Relaxed structures from a DFT study of atomic N adsorbed on fluorinated wurtzite ZnO(10-10), with 11.9 F per nm²

They can include metastable forms and reference structures, such as a clean host or a free molecule. Learned potentials proposed many of the starting structures, and made any amorphous part.

A slab (F32NO48Zn64, net moment 1 μB), relaxed in r2SCAN+rVV10 with the first 72 atoms held:
145
Lattice="12.9027 0 0 0 10.3924 0 0 0 30" pbc="T T F"
F 0.228 5.084 5
F 6.679 5.086 5.002
F 0.231 10.291 5
F 6.679 10.28 5.001
F 3.348 4.795 5.56
F 9.8 4.792 5.567
F 3.35 9.99 5.565
F 9.803 9.985 5.575
Zn 5.143 0.086 6.165
Zn 11.598 0.092 6.163
Zn 5.142 5.278 6.165
Zn 11.596 5.282 6.166
Zn 1.609 5.006 6.352
Zn 8.059 5.004 6.354
Zn 1.609 10.204 6.354
Zn 8.057 10.197 6.355
O 4.894 1.881 6.752
O 11.345 1.885 6.753
O 4.891 7.072 6.755
O 11.343 7.074 6.755
F 1.657 1.815 6.924
F 8.106 1.809 6.923
F 1.655 7.01 6.924
F 8.105 7.008 6.924
Zn 6.365 2.623 7.646
Zn 12.816 2.628 7.646
O 0.067 4.546 7.565
O 6.515 4.541 7.564
Zn 6.362 7.818 7.645
Zn 12.815 7.821 7.645
O 0.065 9.74 7.562
O 6.511 9.736 7.564
Zn 3.394 2.386 7.68
Zn 9.843 2.387 7.68
Zn 3.392 7.582 7.68
Zn 9.842 7.583 7.68
F 2.96 4.326 7.984
F 9.396 4.321 7.989
F 2.952 9.521 7.987
F 9.393 9.515 7.994
Zn 0.012 5.168 9.414
Zn 6.463 5.165 9.413
Zn 0.011 10.362 9.412
Zn 6.462 10.361 9.413
O 0.015 1.943 9.505
O 6.466 1.941 9.506
O 0.015 7.141 9.506
O 6.466 7.138 9.506
O 3.229 1.921 9.574
O 9.68 1.92 9.573
O 3.228 7.118 9.574
O 9.68 7.115 9.574
Zn 3.212 5.186 9.766
Zn 9.664 5.185 9.766
Zn 3.213 10.382 9.767
Zn 9.664 10.382 9.767
Zn 1.595 2.583 10.441
Zn 4.875 2.57 10.447
Zn 8.046 2.583 10.441
Zn 11.327 2.569 10.447
Zn 1.595 7.781 10.441
Zn 4.876 7.765 10.447
Zn 8.047 7.78 10.441
Zn 11.326 7.766 10.447
O 1.552 4.545 10.519
O 4.884 4.542 10.481
O 8.002 4.544 10.52
O 11.336 4.541 10.481
O 1.551 9.742 10.519
O 4.884 9.737 10.481
O 8.002 9.741 10.52
O 11.336 9.738 10.481
O 1.579 1.996 12.333
O 8.054 1.952 12.297
O 11.356 1.95 12.328
Zn 11.347 5.192 12.341
O 1.559 7.146 12.306
O 4.879 7.124 12.338
O 8.028 7.138 12.296
O 11.353 7.162 12.334
Zn 4.88 10.381 12.343
Zn 1.558 0.029 12.374
O 4.869 1.966 12.356
Zn 4.879 5.146 12.355
Zn 1.58 5.177 12.388
Zn 8.003 5.181 12.377
Zn 8.041 10.381 12.369
Zn 11.357 10.368 12.351
Zn 3.216 7.846 13.026
Zn 9.704 2.611 13.075
Zn 9.679 7.798 13.064
Zn 3.224 2.557 13.215
O 9.674 4.55 13.206
O 9.687 9.739 13.22
O 3.221 9.777 13.217
Zn 6.499 2.502 13.348
O 3.24 4.521 13.294
O 6.442 4.485 13.344
O 12.899 4.567 13.333
O 0.012 9.76 13.344
O 6.458 9.75 13.282
Zn 0.009 2.595 13.416
Zn 0.025 7.786 13.419
Zn 6.475 7.787 13.354
F 2.898 7.093 14.827
F 9.521 1.802 14.864
F 9.575 6.989 14.859
F 2.748 1.669 14.973
Zn 9.806 5.015 15.099
Zn 3.339 5.163 15.118
Zn 6.371 5.285 15.115
Zn 9.814 10.234 15.111
Zn 12.779 0.068 15.198
Zn 12.725 5.268 15.181
O 6.641 7.184 15.168
Zn 3.355 10.144 15.162
Zn 6.313 10.268 15.183
N 6.601 1.889 15.304
O 12.859 1.997 15.265
O 12.892 7.182 15.271
O 5.344 2.365 15.52
F 1.611 4.527 15.837
F 8.064 4.485 15.882
F 1.598 9.64 15.929
F 8.093 9.655 15.913
O 4.847 9.415 15.951
O 11.271 4.507 16.081
O 11.291 9.735 16.081
O 4.822 5.246 16.255
Zn 1.462 2.547 16.473
Zn 7.999 7.641 16.5
Zn 1.471 7.652 16.524
Zn 7.933 2.53 16.642
Zn 11.453 2.695 16.637
Zn 5.002 7.559 16.575
Zn 11.473 7.923 16.635
Zn 4.896 3.522 17.14
F 3.166 7.402 17.325
F 9.702 7.469 17.32
F 9.663 2.297 17.36
F 3.132 2.825 17.412
F 0.082 2.521 17.826
F 6.548 7.562 17.775
F 0.065 7.721 17.849
F 6.574 3.125 17.941

A slab (F32NO48Zn64, net moment 1 μB), relaxed in r2SCAN+rVV10 with the first 72 atoms held:
145
Lattice="12.9027 0 0 0 10.3924 0 0 0 30" pbc="T T F"
F 0.228 5.084 5
F 6.679 5.086 5.002
F 0.231 10.291 5
F 6.679 10.28 5.001
F 3.348 4.795 5.56
F 9.8 4.792 5.567
F 3.35 9.99 5.565
F 9.803 9.985 5.575
Zn 5.143 0.086 6.165
Zn 11.598 0.092 6.163
Zn 5.142 5.278 6.165
Zn 11.596 5.282 6.166
Zn 1.609 5.006 6.352
Zn 8.059 5.004 6.354
Zn 1.609 10.204 6.354
Zn 8.057 10.197 6.355
O 4.894 1.881 6.752
O 11.345 1.885 6.753
O 4.891 7.072 6.755
O 11.343 7.074 6.755
F 1.657 1.815 6.924
F 8.106 1.809 6.923
F 1.655 7.01 6.924
F 8.105 7.008 6.924
Zn 6.365 2.623 7.646
Zn 12.816 2.628 7.646
O 0.067 4.546 7.565
O 6.515 4.541 7.564
Zn 6.362 7.818 7.645
Zn 12.815 7.821 7.645
O 0.065 9.74 7.562
O 6.511 9.736 7.564
Zn 3.394 2.386 7.68
Zn 9.843 2.387 7.68
Zn 3.392 7.582 7.68
Zn 9.842 7.583 7.68
F 2.96 4.326 7.984
F 9.396 4.321 7.989
F 2.952 9.521 7.987
F 9.393 9.515 7.994
Zn 0.012 5.168 9.414
Zn 6.463 5.165 9.413
Zn 0.011 10.362 9.412
Zn 6.462 10.361 9.413
O 0.015 1.943 9.505
O 6.466 1.941 9.506
O 0.015 7.141 9.506
O 6.466 7.138 9.506
O 3.229 1.921 9.574
O 9.68 1.92 9.573
O 3.228 7.118 9.574
O 9.68 7.115 9.574
Zn 3.212 5.186 9.766
Zn 9.664 5.185 9.766
Zn 3.213 10.382 9.767
Zn 9.664 10.382 9.767
Zn 1.595 2.583 10.441
Zn 4.875 2.57 10.447
Zn 8.046 2.583 10.441
Zn 11.327 2.569 10.447
Zn 1.595 7.781 10.441
Zn 4.876 7.765 10.447
Zn 8.047 7.78 10.441
Zn 11.326 7.766 10.447
O 1.552 4.545 10.519
O 4.884 4.542 10.481
O 8.002 4.544 10.52
O 11.336 4.541 10.481
O 1.551 9.742 10.519
O 4.884 9.737 10.481
O 8.002 9.741 10.52
O 11.336 9.738 10.481
Zn 4.907 0.003 12.319
O 1.556 1.978 12.331
O 7.999 1.958 12.321
Zn 4.901 5.207 12.313
Zn 8.051 5.224 12.343
Zn 11.363 5.184 12.333
O 1.548 7.165 12.328
O 7.99 7.188 12.335
Zn 1.55 0.016 12.352
O 4.883 1.97 12.36
O 11.34 1.955 12.367
Zn 1.567 5.199 12.365
O 4.905 7.178 12.36
O 11.345 7.161 12.36
Zn 8.031 10.386 12.363
Zn 11.35 10.368 12.35
Zn 3.213 7.813 13.023
Zn 3.211 2.635 13.053
Zn 9.664 2.604 13.062
Zn 9.671 7.806 13.066
O 9.689 4.547 13.22
O 3.242 9.759 13.216
O 0.013 4.564 13.348
O 3.254 4.577 13.253
O 6.468 4.553 13.288
O 9.676 9.747 13.255
Zn 0.009 2.592 13.427
Zn 6.468 2.592 13.386
Zn 0.012 7.797 13.429
Zn 6.458 7.822 13.435
O 0.018 9.773 13.369
O 6.446 9.808 13.398
F 9.29 1.748 14.863
F 3.003 1.799 14.888
F 9.407 6.962 14.868
F 3.046 7.11 14.889
Zn 6.508 5.291 15.041
Zn 3.273 10.242 15.048
Zn 9.908 5.027 15.088
Zn 3.415 5.118 15.088
Zn 9.829 10.204 15.142
Zn 12.819 0.08 15.21
Zn 6.472 0.201 15.156
Zn 12.809 5.274 15.178
O 0.112 1.999 15.301
O 6.458 2.114 15.321
O 0.057 7.192 15.295
O 6.502 7.213 15.294
F 1.706 4.548 15.896
F 8.153 4.496 15.892
F 1.689 9.613 15.979
F 8.058 9.678 15.979
O 11.353 4.532 16.104
O 11.33 9.768 16.105
O 4.955 4.924 16.168
N 4.847 9.969 16.204
Zn 8.105 2.529 16.495
Zn 1.638 2.558 16.473
Zn 1.587 7.569 16.519
Zn 8.029 7.611 16.502
Zn 11.636 2.741 16.687
Zn 5.207 3.031 16.686
Zn 11.584 7.966 16.677
Zn 5.123 6.87 16.876
O 4.923 9.166 17.134
F 3.417 2.574 17.247
F 9.837 2.254 17.276
F 9.772 7.553 17.291
F 3.24 7.035 17.371
F 6.731 2.794 17.842
F 0.286 2.617 17.851
F 6.744 7.082 17.89
F 0.209 7.778 17.859

A slab (F32NO48Zn64, net moment 1 μB), relaxed in r2SCAN+rVV10 with the first 72 atoms held:
145
Lattice="12.9027 0 0 0 10.3924 0 0 0 30" pbc="T T F"
F 0.228 5.084 5
F 6.679 5.086 5.002
F 0.231 10.291 5
F 6.679 10.28 5.001
F 3.348 4.795 5.56
F 9.8 4.792 5.567
F 3.35 9.99 5.565
F 9.803 9.985 5.575
Zn 5.143 0.086 6.165
Zn 11.598 0.092 6.163
Zn 5.142 5.278 6.165
Zn 11.596 5.282 6.166
Zn 1.609 5.006 6.352
Zn 8.059 5.004 6.354
Zn 1.609 10.204 6.354
Zn 8.057 10.197 6.355
O 4.894 1.881 6.752
O 11.345 1.885 6.753
O 4.891 7.072 6.755
O 11.343 7.074 6.755
F 1.657 1.815 6.924
F 8.106 1.809 6.923
F 1.655 7.01 6.924
F 8.105 7.008 6.924
Zn 6.365 2.623 7.646
Zn 12.816 2.628 7.646
O 0.067 4.546 7.565
O 6.515 4.541 7.564
Zn 6.362 7.818 7.645
Zn 12.815 7.821 7.645
O 0.065 9.74 7.562
O 6.511 9.736 7.564
Zn 3.394 2.386 7.68
Zn 9.843 2.387 7.68
Zn 3.392 7.582 7.68
Zn 9.842 7.583 7.68
F 2.96 4.326 7.984
F 9.396 4.321 7.989
F 2.952 9.521 7.987
F 9.393 9.515 7.994
Zn 0.012 5.168 9.414
Zn 6.463 5.165 9.413
Zn 0.011 10.362 9.412
Zn 6.462 10.361 9.413
O 0.015 1.943 9.505
O 6.466 1.941 9.506
O 0.015 7.141 9.506
O 6.466 7.138 9.506
O 3.229 1.921 9.574
O 9.68 1.92 9.573
O 3.228 7.118 9.574
O 9.68 7.115 9.574
Zn 3.212 5.186 9.766
Zn 9.664 5.185 9.766
Zn 3.213 10.382 9.767
Zn 9.664 10.382 9.767
Zn 1.595 2.583 10.441
Zn 4.875 2.57 10.447
Zn 8.046 2.583 10.441
Zn 11.327 2.569 10.447
Zn 1.595 7.781 10.441
Zn 4.876 7.765 10.447
Zn 8.047 7.78 10.441
Zn 11.326 7.766 10.447
O 1.552 4.545 10.519
O 4.884 4.542 10.481
O 8.002 4.544 10.52
O 11.336 4.541 10.481
O 1.551 9.742 10.519
O 4.884 9.737 10.481
O 8.002 9.741 10.52
O 11.336 9.738 10.481
O 4.875 1.938 12.338
O 1.532 1.967 12.308
O 8.005 1.98 12.318
Zn 4.9 5.201 12.336
O 1.602 7.14 12.292
O 8.018 7.132 12.297
O 4.91 7.16 12.317
Zn 11.338 10.386 12.347
Zn 7.999 0.013 12.369
O 11.324 1.974 12.352
Zn 1.555 5.187 12.372
Zn 8.012 5.174 12.378
Zn 11.366 5.163 12.363
O 11.378 7.141 12.36
Zn 4.878 10.345 12.355
Zn 1.566 10.391 12.374
Zn 3.206 2.612 13.024
Zn 9.682 7.796 13.022
Zn 9.655 2.575 13.119
Zn 3.235 7.755 13.12
O 3.232 4.545 13.208
O 3.207 9.709 13.216
O 9.668 9.733 13.167
O 9.695 4.534 13.27
O 6.442 4.555 13.334
O 6.452 9.736 13.319
O 12.898 9.792 13.342
Zn 0.006 2.531 13.445
Zn 6.442 2.587 13.407
O 0.002 4.517 13.389
Zn 0.065 7.828 13.397
Zn 6.479 7.764 13.409
F 2.887 1.743 14.79
F 9.437 1.618 14.874
F 3.559 6.93 14.89
F 9.288 7.153 14.856
Zn 3.511 4.932 15.097
Zn 9.749 5.181 15.073
Zn 0.308 5.318 15.139
O 0.605 7.159 15.103
Zn 9.781 9.993 15.101
Zn 3.337 10.198 15.102
Zn 6.303 0.036 15.169
O 6.538 1.942 15.232
Zn 6.347 5.248 15.201
Zn 12.694 10.372 15.245
O 12.892 1.921 15.306
O 6.473 7.158 15.253
F 8.097 4.401 15.798
F 1.829 4.219 15.851
O 11.292 9.349 15.93
F 8.034 9.697 15.94
O 4.826 9.68 16.026
F 1.611 9.849 16.027
O 4.943 4.429 16.13
N 11.094 5.665 16.311
Zn 8.129 2.414 16.374
Zn 1.705 2.25 16.468
Zn 4.929 7.84 16.53
O 12.055 4.744 16.632
Zn 7.811 7.708 16.583
Zn 1.484 7.833 16.648
Zn 5.232 2.637 16.689
Zn 11.775 2.757 16.735
Zn 11.3 7.613 16.764
F 9.924 2.636 17.136
F 3.468 2.02 17.224
F 3.184 7.532 17.368
F 9.435 7.668 17.492
F 6.823 2.419 17.79
F 6.347 7.659 17.838
F 0.011 7.822 17.846
F 0.384 2.359 17.866

A slab (F32NO48Zn64, net moment 1 μB), relaxed in r2SCAN+rVV10 with the first 72 atoms held:
145
Lattice="12.9027 0 0 0 10.3924 0 0 0 30" pbc="T T F"
F 0.228 5.084 5
F 6.679 5.086 5.002
F 0.231 10.291 5
F 6.679 10.28 5.001
F 3.348 4.795 5.56
F 9.8 4.792 5.567
F 3.35 9.99 5.565
F 9.803 9.985 5.575
Zn 5.143 0.086 6.165
Zn 11.598 0.092 6.163
Zn 5.142 5.278 6.165
Zn 11.596 5.282 6.166
Zn 1.609 5.006 6.352
Zn 8.059 5.004 6.354
Zn 1.609 10.204 6.354
Zn 8.057 10.197 6.355
O 4.894 1.881 6.752
O 11.345 1.885 6.753
O 4.891 7.072 6.755
O 11.343 7.074 6.755
F 1.657 1.815 6.924
F 8.106 1.809 6.923
F 1.655 7.01 6.924
F 8.105 7.008 6.924
Zn 6.365 2.623 7.646
Zn 12.816 2.628 7.646
O 0.067 4.546 7.565
O 6.515 4.541 7.564
Zn 6.362 7.818 7.645
Zn 12.815 7.821 7.645
O 0.065 9.74 7.562
O 6.511 9.736 7.564
Zn 3.394 2.386 7.68
Zn 9.843 2.387 7.68
Zn 3.392 7.582 7.68
Zn 9.842 7.583 7.68
F 2.96 4.326 7.984
F 9.396 4.321 7.989
F 2.952 9.521 7.987
F 9.393 9.515 7.994
Zn 0.012 5.168 9.414
Zn 6.463 5.165 9.413
Zn 0.011 10.362 9.412
Zn 6.462 10.361 9.413
O 0.015 1.943 9.505
O 6.466 1.941 9.506
O 0.015 7.141 9.506
O 6.466 7.138 9.506
O 3.229 1.921 9.574
O 9.68 1.92 9.573
O 3.228 7.118 9.574
O 9.68 7.115 9.574
Zn 3.212 5.186 9.766
Zn 9.664 5.185 9.766
Zn 3.213 10.382 9.767
Zn 9.664 10.382 9.767
Zn 1.595 2.583 10.441
Zn 4.875 2.57 10.447
Zn 8.046 2.583 10.441
Zn 11.327 2.569 10.447
Zn 1.595 7.781 10.441
Zn 4.876 7.765 10.447
Zn 8.047 7.78 10.441
Zn 11.326 7.766 10.447
O 1.552 4.545 10.519
O 4.884 4.542 10.481
O 8.002 4.544 10.52
O 11.336 4.541 10.481
O 1.551 9.742 10.519
O 4.884 9.737 10.481
O 8.002 9.741 10.52
O 11.336 9.738 10.481
O 11.351 1.949 12.345
O 1.556 1.973 12.317
O 4.888 1.957 12.341
O 8.003 1.956 12.309
Zn 4.901 5.174 12.35
Zn 11.359 5.174 12.348
O 1.549 7.157 12.305
O 4.894 7.151 12.339
O 8.002 7.159 12.31
O 11.342 7.15 12.34
Zn 4.898 10.376 12.347
Zn 1.561 0.013 12.359
Zn 1.571 5.193 12.379
Zn 8.021 5.196 12.371
Zn 8.024 10.386 12.382
Zn 11.355 10.367 12.352
Zn 9.67 2.598 13.045
Zn 3.217 7.798 13.043
Zn 3.221 2.62 13.064
Zn 9.668 7.792 13.056
O 9.686 4.535 13.2
O 3.236 4.556 13.225
O 3.22 9.742 13.196
O 9.692 9.731 13.223
O 0.009 4.55 13.338
O 6.464 4.54 13.325
O 0.019 9.742 13.338
O 6.454 9.75 13.334
Zn 0.018 2.583 13.435
Zn 6.465 2.57 13.424
Zn 0.015 7.762 13.424
Zn 6.464 7.781 13.415
F 9.412 1.735 14.823
F 9.415 6.936 14.835
F 2.966 6.975 14.825
F 3.02 1.788 14.855
Zn 3.384 5.037 15.128
Zn 9.841 4.99 15.094
Zn 3.261 10.192 15.091
Zn 9.86 10.19 15.122
Zn 6.296 0.03 15.191
Zn 12.877 0.028 15.19
Zn 6.376 5.238 15.169
Zn 12.811 5.233 15.202
O 6.497 1.939 15.274
O 0.076 1.951 15.281
O 0.054 7.145 15.265
O 6.515 7.156 15.262
F 1.66 4.425 15.881
F 8.112 4.396 15.861
F 8.096 9.661 15.869
O 4.785 9.611 15.962
O 11.373 9.672 16.04
O 4.888 4.531 16.054
O 11.318 4.484 16.055
N 1.662 9.632 16.139
Zn 1.614 2.435 16.518
Zn 8.059 2.402 16.462
Zn 8.021 7.661 16.474
Zn 1.574 7.649 16.556
Zn 5.068 7.838 16.625
Zn 11.574 7.865 16.646
Zn 5.142 2.748 16.659
Zn 11.585 2.701 16.659
F 9.798 2.172 17.248
F 3.363 2.296 17.295
F 3.341 7.229 17.274
F 9.755 7.479 17.256
F 1.664 10.377 17.334
F 6.685 2.546 17.815
F 0.208 2.583 17.837
F 6.616 7.799 17.797
F 0.134 7.516 17.861
